Relaxed structures: amorphous Si50Al35La15 oxide

A learned potential made each cell by melting and quenching, and DFT then relaxed it at 0 K.

A cell of the glass, with its volume free (Al13La5O63Si18), relaxed in r2SCAN+rVV10:
99
Lattice="10.8881 0 0 0 10.8881 0 0 0 10.8881" pbc="T T T"
Si 10.339 4.557 0.088
La 5.801 5.998 0.122
O 7.944 10.483 0.109
O 7.769 7.224 0.203
O 3.235 6.161 0.331
O 1.501 10.563 0.339
Al 2.704 4.453 0.44
O 0.957 4.968 0.62
O 10.103 9.328 0.62
Si 2.604 0.827 0.653
O 5.934 0.921 0.957
O 1.332 7.91 0.977
O 1.868 2.184 1.115
Si 0.712 9.436 1.176
O 9.396 4.849 1.457
O 6.708 4.453 1.813
O 3.48 0.279 1.885
La 7.97 8.808 1.998
O 5.445 7.228 2.11
Si 5.036 0.444 2.273
O 3 4.244 2.265
Si 8.154 4.545 2.507
O 5.482 9.795 2.543
La 0.727 6.102 2.606
Al 1.889 2.909 2.711
O 0.702 9.701 2.766
O 10.697 1.269 3.054
O 9.703 7.46 3.062
O 0.483 3.847 3.167
Si 5.208 8.323 3.253
O 8.526 3.245 3.387
La 5.004 4.076 3.505
O 5.072 1.39 3.612
Si 10.54 10.648 3.62
Al 10.132 2.758 3.721
O 7.941 5.736 3.663
O 9.057 10.093 3.667
O 2.462 2.035 4.11
O 3.791 8.234 4.104
O 6.526 8.382 4.192
Si 9.031 6.736 4.345
O 4.298 5.755 4.756
O 10.284 5.782 4.845
O 1.812 6.485 4.815
Si 3.384 6.99 5.092
O 0.322 10.767 5.132
Al 1.371 1.306 5.256
Al 4.27 1.404 5.342
O 10.754 2.559 5.446
O 8.625 7.669 5.596
O 4.465 3.137 5.731
Si 0.609 6.067 5.886
Al 6.957 8.264 5.877
O 2.769 0.801 6.255
O 5.544 0.702 6.351
O 5.931 7.129 6.53
Si 10.474 3.59 6.714
O 0.821 4.665 6.666
O 3.21 7.437 6.695
O 9.056 4.357 6.846
O 0.371 7.313 6.839
La 9.818 9.627 6.904
O 7.246 9.665 6.92
O 8.224 1.117 6.986
O 6.518 3.949 7.052
Si 4.92 3.73 7.183
Si 6.802 0.334 7.254
O 1.252 9.64 7.537
Al 4.7 6.728 7.57
O 4.25 5.078 7.732
Al 1.762 8.006 7.686
Al 2.462 10.885 7.848
O 10.577 2.602 7.983
Si 7.803 4.339 7.966
O 4.52 2.607 8.313
O 3.798 9.866 8.393
Al 8.98 1.741 8.47
O 7.54 5.755 8.732
O 1.692 1.14 8.842
O 6.62 0.636 8.937
O 9.702 0.231 8.982
O 8.089 3.139 9.002
O 9.188 8.424 8.98
O 4.872 7.503 9.12
O 1.853 7.323 9.249
Al 0.836 2.487 9.398
Al 8.681 6.838 9.623
Si 4.437 9.011 9.575
Si 3.783 2.754 9.73
O 2.287 3.522 9.709
O 9.934 5.654 9.892
Al 9.28 9.832 10.048
O 3.692 1.258 10.395
O 5.683 9.621 10.366
Si 6.496 0.108 10.496
O 10.471 3.023 10.512
Si 2.449 7.468 10.715
O 4.406 3.815 10.805
O 3.423 8.75 10.812

A cell of the glass, with its volume free (Al12La6O63Si18), relaxed in r2SCAN+rVV10:
99
Lattice="10.9701 0 0 0 10.9701 0 0 0 10.9701" pbc="T T T"
O 1.732 9.962 0.145
O 6.104 4.111 0.222
O 4.138 5.538 0.232
O 10.62 2.402 0.519
Al 0.783 5.716 0.466
Si 0.16 9.961 0.513
O 1.553 4.157 0.571
Al 3.417 7.006 0.621
O 5.692 0.14 0.684
Al 7.164 5.461 0.897
O 10.506 8.563 1.021
O 8.267 4.133 1.306
O 7.381 1.884 1.416
La 3.706 10.072 1.459
O 10.786 0.08 1.66
Si 10.888 1.673 1.945
O 0.637 6.401 2.08
O 6.855 6.626 2.129
O 3.225 7.717 2.228
Al 5.97 1.15 2.281
O 4.1 1.476 2.35
Si 10.749 7.739 2.375
O 1.407 2.047 2.542
Al 8.221 2.951 2.69
O 9.376 7.035 2.924
O 9.769 2.065 3.049
Si 2.732 1.401 3.24
Si 7.804 7.278 3.225
O 5.743 10.626 3.343
O 2.347 10.765 3.302
O 0.372 8.681 3.53
O 7.667 8.856 3.511
O 6.833 2.146 3.726
Si 3.117 7.3 3.843
O 8.602 4.172 4.065
O 4.534 6.541 4.102
O 1.953 6.344 4.327
Al 1.475 9.65 4.426
Si 6.799 9.919 4.364
La 10.949 5.445 4.523
O 6.033 4.455 4.72
O 7.563 6.535 4.671
O 2.982 8.704 4.701
O 2.984 1.775 4.785
O 7.802 0.149 4.958
Si 7.547 4.912 5.021
O 0.755 3.359 5.218
Si 4.768 5.359 5.177
Si 6.908 1.559 5.269
O 3.561 4.425 5.512
La 10.187 1.395 5.657
Al 2.433 3.172 5.67
O 6.104 9.237 5.654
O 5.505 1.259 5.921
O 1.07 10.601 5.852
O 9.886 7.285 6.084
La 4.051 10.644 6.077
O 7.863 2.329 6.319
O 5.279 6.179 6.519
O 7.895 4.941 6.607
O 0.556 5.542 7.008
La 7.584 7.614 6.951
O 10.055 3.108 7.182
O 2.128 3.042 7.42
Si 10.615 6.823 7.434
Al 8.413 3.526 7.562
Al 0.574 3.902 7.618
O 9.827 0.352 7.911
O 3.209 0.681 7.983
Si 4.719 6.249 8.031
O 3.144 6.254 8.194
O 0.62 7.897 8.196
O 8.668 9 8.235
O 9.391 6.262 8.393
La 1.199 10.575 8.415
O 5.407 7.718 8.476
O 3.109 8.914 8.683
Al 2.96 2.222 8.778
O 5.408 5.088 8.884
Al 2.109 7.401 8.946
Si 9.097 10.332 8.994
O 0.366 3.959 9.317
Si 4.62 8.872 9.338
O 5.422 10.274 9.254
O 8.402 3.945 9.371
O 6.625 1.849 9.759
O 3.974 3.151 9.793
Si 8.974 5.528 9.802
O 1.644 1.794 9.905
O 10.39 10.199 10.048
O 7.909 10.681 10.042
Si 6.412 0.312 10.189
Si 4.796 4.422 10.264
O 7.663 6.242 10.397
Si 0.846 3.079 10.568
O 1.897 6.928 10.642
O 10.165 5.717 10.821
Al 7.462 2.956 10.911
O 4.38 8.339 10.857

A cell of the glass, with its volume free (Al13La5O63Si18), relaxed in r2SCAN+rVV10:
99
Lattice="10.8062 0 0 0 10.8062 0 0 0 10.8062" pbc="T T T"
O 9.586 6.154 0.007
La 10.664 1.948 0.111
O 3.708 4.06 0.103
O 1.433 5.965 0.092
Al 7.891 6.499 0.093
O 7.996 8.465 0.135
O 7.308 4.714 0.15
Si 8.266 10.037 0.232
O 0.264 8.303 0.505
Si 0.115 6.657 0.729
Si 3.088 2.809 0.904
O 8.899 2.77 1.058
O 3.826 10.101 1.123
O 0.725 0.084 1.161
O 6.533 6.865 1.328
O 1.592 3.159 1.483
Si 7.779 3.85 1.458
Si 0.578 9.396 1.618
O 8.678 10.597 1.671
O 4.079 2.175 1.993
O 6.492 3.141 2.2
O 10.764 6.491 2.332
O 4.339 7.805 2.263
O 1.945 8.937 2.501
Si 3.544 9.231 2.492
O 8.277 4.848 2.646
Si 5.961 7.365 2.752
Si 5.353 2.328 2.987
O 10.459 9.195 3.012
Si 1.419 3.586 3.129
O 6.497 8.851 3.094
O 2.518 4.741 3.268
Al 9.803 5.429 3.31
Al 9.03 10.207 3.28
O 10.71 3.959 3.436
O 5.935 0.951 3.525
O 4.048 9.941 3.837
O 1.698 2.207 3.9
O 5.854 6.309 3.936
Al 0.982 8.87 4.241
Al 5.972 10.151 4.196
O 4.928 3.284 4.286
O 9.885 0.578 4.379
La 3.678 5.963 4.655
O 7.836 10.216 4.662
O 2.173 7.716 4.815
O 1.639 10.442 4.821
Al 0.758 1.159 4.857
O 9.195 5.853 4.89
La 7.479 4.02 5.164
Si 8.71 0.497 5.582
O 10.721 8.314 5.564
Al 3.348 10.53 5.564
O 3.735 1.409 5.792
Si 4.251 2.907 5.802
O 7.982 1.834 5.905
O 5.229 9.875 5.88
O 3.031 4.015 6.049
O 0.162 1.681 6.397
Al 9.739 5.713 6.546
Al 1.438 7.542 6.467
O 9.72 3.967 6.63
O 5.487 3.352 6.744
O 0.784 5.891 6.758
O 7.022 8.255 6.921
O 9.236 10.359 6.927
Al 9.873 8.645 7.021
O 7.662 5.305 7.111
O 3.045 7.189 7.081
O 2.756 10.026 7.158
Si 5.858 9.329 7.275
Si 10.549 2.862 7.42
Al 1.993 4.654 7.354
O 5.475 6.254 7.477
O 9.094 7.161 7.52
Si 7.291 6.795 7.674
O 0.701 8.607 7.895
O 6.543 10.547 8.117
O 1.02 3.488 8.196
Si 4.167 6.927 8.187
O 4.854 8.547 8.304
Si 1.685 9.891 8.325
Al 9.789 0.449 8.387
O 3.224 5.158 8.511
O 0.685 0.294 8.649
O 9.614 2.161 8.577
La 5.933 4.246 8.922
O 7.059 6.758 9.311
Si 6.131 0.635 9.426
O 6.466 2.152 9.39
O 4.58 0.227 9.663
O 2.433 9.703 9.79
O 4.061 6.851 9.882
O 9.209 10.658 9.897
Al 2.923 5.493 10.237
Si 3.26 0.047 10.562
O 2.675 1.549 10.713
La 5.536 8.493 10.683
O 6.76 10.663 10.735

A cell of the glass, with its volume free (Al12La6O63Si18), relaxed in r2SCAN+rVV10:
99
Lattice="10.9238 0 0 0 10.9238 0 0 0 10.9238" pbc="T T T"
Si 3.36 10.55 0.126
Si 10.643 3.568 0.247
Al 8.126 9.825 0.199
O 5.128 6.705 0.405
Si 4.226 5.409 0.554
Al 10.904 8.308 0.639
O 9.095 3.768 0.719
La 6.214 1.417 0.904
La 10.883 0.674 1.396
O 0.569 3.083 1.52
O 8.332 0.015 1.626
O 0.803 9.42 1.716
O 3.421 10.684 1.737
O 8.091 5.992 1.86
Si 8.306 4.375 1.985
O 3.864 5.021 2.124
O 10.498 7.278 2.085
O 8.315 8.638 2.209
O 7.031 3.436 2.263
O 4.497 2.037 2.626
O 2.424 7.184 2.624
Si 8.916 7.198 2.59
O 6.2 10.678 2.834
Si 3.495 0.818 2.935
Al 1.052 8.153 2.921
Si 2.684 5.67 3.051
Si 7.738 10.011 3.086
Al 0.205 3.544 3.233
O 1.294 4.942 3.185
O 1.929 1.248 3.297
O 10.262 1.893 3.269
O 9.424 4.399 3.287
La 5.537 3.58 4.206
O 9.034 6.845 4.184
O 4.438 8.111 4.241
O 6.987 8.951 4.24
Al 5.318 9.677 4.168
O 8.777 10.666 4.182
O 3.919 10.86 4.207
O 0.921 8.617 4.542
Si 8.825 5.296 4.645
O 3.521 5.572 4.567
Al 9.615 1.134 4.684
Si 1.514 1.669 4.849
O 7.309 4.866 4.792
O 0.921 3.163 4.876
Si 3.97 7.025 5.268
O 0.319 0.66 5.459
O 2.831 1.743 5.757
O 8.968 2.307 5.774
O 9.873 4.84 5.799
O 5.577 2.165 6.013
Si 1.636 8.673 5.96
O 5.263 10.026 5.967
Al 3.849 0.202 6.051
O 2.634 7.402 6.168
O 5.158 6.636 6.345
O 2.365 10.095 6.313
La 6.947 8.6 6.49
Si 9.468 3.507 6.692
La 2.032 4.225 6.989
Al 0.674 10.739 7.029
O 0.417 8.956 7.052
O 8.217 6.633 7.155
Si 5.76 1.565 7.511
O 7.122 0.632 7.581
O 10.825 3.172 7.56
O 8.347 3.953 7.749
O 4.295 0.729 7.755
O 9.906 0.517 7.947
Si 5.133 6.283 7.975
O 1.452 0.951 8.108
O 3.982 5.152 8.133
O 8.427 9.382 8.102
Si 7.955 5.453 8.272
Si 8.369 0.037 8.443
O 1.239 5.888 8.358
O 6.351 5.349 8.482
Al 0.009 1.799 8.635
La 9.972 7.625 8.593
O 5.797 2.626 8.712
O 5.239 7.713 8.679
O 2.972 2.947 8.861
Al 3.028 1.186 9.065
Al 4.541 3.74 9.17
O 8.809 5.922 9.532
O 8.172 0.366 10.009
Si 1.409 5.935 9.968
O 10.624 2.213 10.262
O 4.37 0.797 10.425
O 0.818 7.392 10.384
Al 5.226 8.206 10.434
O 1.995 0.291 10.454
O 0.341 4.842 10.499
O 3.717 9.082 10.588
O 2.812 5.655 10.675
O 9.649 9.052 10.667
O 4.878 4.068 10.844
O 6.543 9.245 10.856

A cell of the glass, with its volume free (Al13La5O63Si18), relaxed in r2SCAN+rVV10:
99
Lattice="10.9591 0 0 0 10.9591 0 0 0 10.9591" pbc="T T T"
Al 3.601 2.113 0.01
Al 4.842 5.984 0.144
O 5.158 1.431 0.384
O 10.015 2.752 0.38
O 7.861 1.333 0.522
La 10.343 8.648 0.648
O 10.874 5.633 0.71
O 5.679 7.31 1.052
Si 7.274 7.369 1.054
O 1.773 9.386 1.209
Al 10.648 4.015 1.384
O 7.965 5.959 1.397
O 3.032 3.033 1.459
O 3.799 5.612 1.46
O 7.938 8.51 2.037
O 10.513 10.263 2.215
O 0.576 2.8 2.355
La 9.343 1.399 2.461
Si 2.058 2.229 2.533
O 9.391 4.076 2.584
O 2.178 0.679 2.699
Al 3.246 4.553 2.744
Si 8.117 5.034 2.73
O 6.829 4.024 2.809
La 3.882 7.606 2.863
Al 1.241 10.19 2.894
O 1.871 5.656 3.174
O 7.582 10.74 3.427
Si 7.338 9.133 3.464
O 5.84 8.536 3.716
O 2.723 3.022 3.814
O 2.202 8.982 3.793
O 4.375 5.278 3.993
O 8.24 5.943 4.023
O 5.37 2.173 4.173
Si 6.628 3.17 4.18
O 7.93 2.199 4.344
O 10.897 7.054 4.422
Si 1.096 5.933 4.561
O 8.239 8.504 4.663
O 0.486 10.907 4.753
Al 9.225 7.059 4.899
Al 3.803 2.217 4.961
Al 7.523 0.608 5.111
O 0.621 4.6 5.292
O 6.397 4.295 5.38
O 3.513 0.546 5.452
Si 4.842 4.778 5.476
O 2.231 6.655 5.595
O 6.209 10.592 5.697
O 8.938 10.846 5.796
Si 10.439 0.34 5.956
O 3.941 3.585 6.036
La 1.983 9.38 5.992
O 10.275 1.973 6.23
Si 4.743 10.817 6.309
Al 0.207 3.505 6.516
O 4.636 6.145 6.455
La 6.589 7.964 6.458
O 8.929 6.931 6.599
O 4.238 9.321 6.619
O 7.408 1.87 6.886
Si 3.057 6.314 6.964
O 9.649 4.129 7.26
O 0.089 10.563 7.318
O 4.905 0.983 7.488
Al 8.946 2.51 7.52
O 1.389 2.918 7.632
Al 9.023 5.722 7.838
O 2.624 7.634 7.83
Si 6.148 1.886 7.946
O 2.7 5.101 7.888
O 5.756 3.426 8.233
O 7.277 5.679 8.187
O 6.854 8.979 8.357
Si 2.21 3.777 8.709
O 9.563 1.456 8.857
Al 10.302 10.809 8.908
Si 6.716 4.45 9.077
O 10.1 6.166 9.145
O 6.763 1.168 9.262
O 8.073 3.506 9.273
Si 2.733 7.722 9.481
O 3.349 3.072 9.558
O 9.051 9.819 9.676
O 1.152 4.45 9.772
Si 7.533 9.217 9.757
O 2.875 9.298 9.793
O 3.971 6.843 9.888
Si 0.36 5.802 10.113
O 1.301 7.19 10.117
O 0.477 10.287 10.143
Al 8.801 2.268 10.266
O 5.983 4.891 10.422
O 7.892 7.82 10.576
Si 6.473 0.747 10.81
O 6.596 10.08 10.801
Si 1.994 10.256 10.787
O 2.534 0.764 10.874

A cell of the glass, with its volume free (Al13La5O63Si18), relaxed in r2SCAN+rVV10:
99
Lattice="11.1418 0 0 0 11.1418 0 0 0 11.1418" pbc="T T T"
O 0.951 0.638 0.041
O 9.189 8.235 0.105
O 0.657 7.582 0.237
O 8.074 10.629 0.189
Si 4.292 0.089 0.511
O 1.598 3.235 0.455
O 3.54 7.792 0.526
Al 3.232 3.143 0.915
O 8.221 3.918 0.883
O 3.606 1.421 1.072
O 7.223 6.409 1.063
Si 8.802 9.531 1.051
La 6.349 2.413 1.32
Al 1.994 7.769 1.34
Al 0.569 10.77 1.343
Si 7.983 5.219 1.83
O 10.142 10.131 1.756
O 4.506 10.28 1.862
La 5.779 8.026 2.03
O 1.625 9.432 1.982
O 3.632 4.237 2.181
O 7.922 9.04 2.328
O 2.453 6.679 2.636
O 9.322 5.546 2.651
O 6.85 4.518 2.832
O 10.919 3.02 2.866
O 0.845 0.5 2.952
Si 3.327 5.441 3.209
O 5.005 1.199 3.393
Si 4.512 10.813 3.425
Al 10.097 4.36 3.644
O 4.888 6.043 3.596
Al 1.605 10.104 3.622
Si 0.159 1.755 3.761
O 5.591 9.754 3.978
O 7.408 1.695 4.157
Si 5.996 4.934 4.181
O 3.12 10.617 4.204
La 9.165 9.555 4.347
O 9.952 1.07 4.473
O 2.761 4.85 4.574
O 5.32 3.623 4.734
O 0.43 9.405 4.675
Al 5.776 1.974 4.762
O 9.093 3.585 4.808
O 1.172 2.27 4.948
O 0.113 5.033 4.878
O 7.212 8.034 4.904
Si 8.701 2.069 5.066
Al 1.542 3.991 5.349
O 6.996 5.537 5.278
O 9.38 6.879 5.33
Al 6.196 9.333 5.567
Si 7.777 6.828 5.845
O 7.595 10.347 5.948
Si 10.683 6.13 5.986
O 5.346 1.254 6.26
O 0.708 7.13 6.374
Al 0.678 8.857 6.356
O 8.478 1.721 6.617
O 4.993 9.124 6.697
O 10.29 9.431 7.047
O 2.031 9.732 6.975
La 1.746 1.024 7.142
O 1.765 3.717 7.056
O 10.147 5.262 7.232
Al 7.817 0.279 7.284
O 7.653 7.065 7.403
Al 3.643 9.491 7.649
Si 5.077 1.151 7.838
O 3.817 0.153 8.059
O 11.101 0.498 8.185
O 6.448 0.475 8.44
Si 10.247 10.314 8.43
O 4.798 2.589 8.508
Si 1.831 3.966 8.658
O 8.681 10.769 8.703
Si 10.294 5.403 8.832
O 3.638 8.323 8.945
O 3.242 4.562 9.131
O 1.607 2.415 9.215
O 0.628 4.879 9.218
O 5.887 4.998 9.264
O 10.176 6.958 9.289
Si 4.726 3.935 9.45
O 9.016 4.714 9.53
La 7.197 6.755 9.612
O 10.862 9.449 9.677
Al 7.296 0.388 10.08
O 7.625 2.079 10.412
Si 10.605 8.031 10.432
Si 4.133 8.65 10.417
O 10.406 2.532 10.539
Al 8.883 3.264 10.515
O 3.588 10.208 10.645
Si 0.796 2.169 10.697
O 5.745 8.455 10.696
O 4.677 3.456 11.018
O 5.738 0.528 11.081
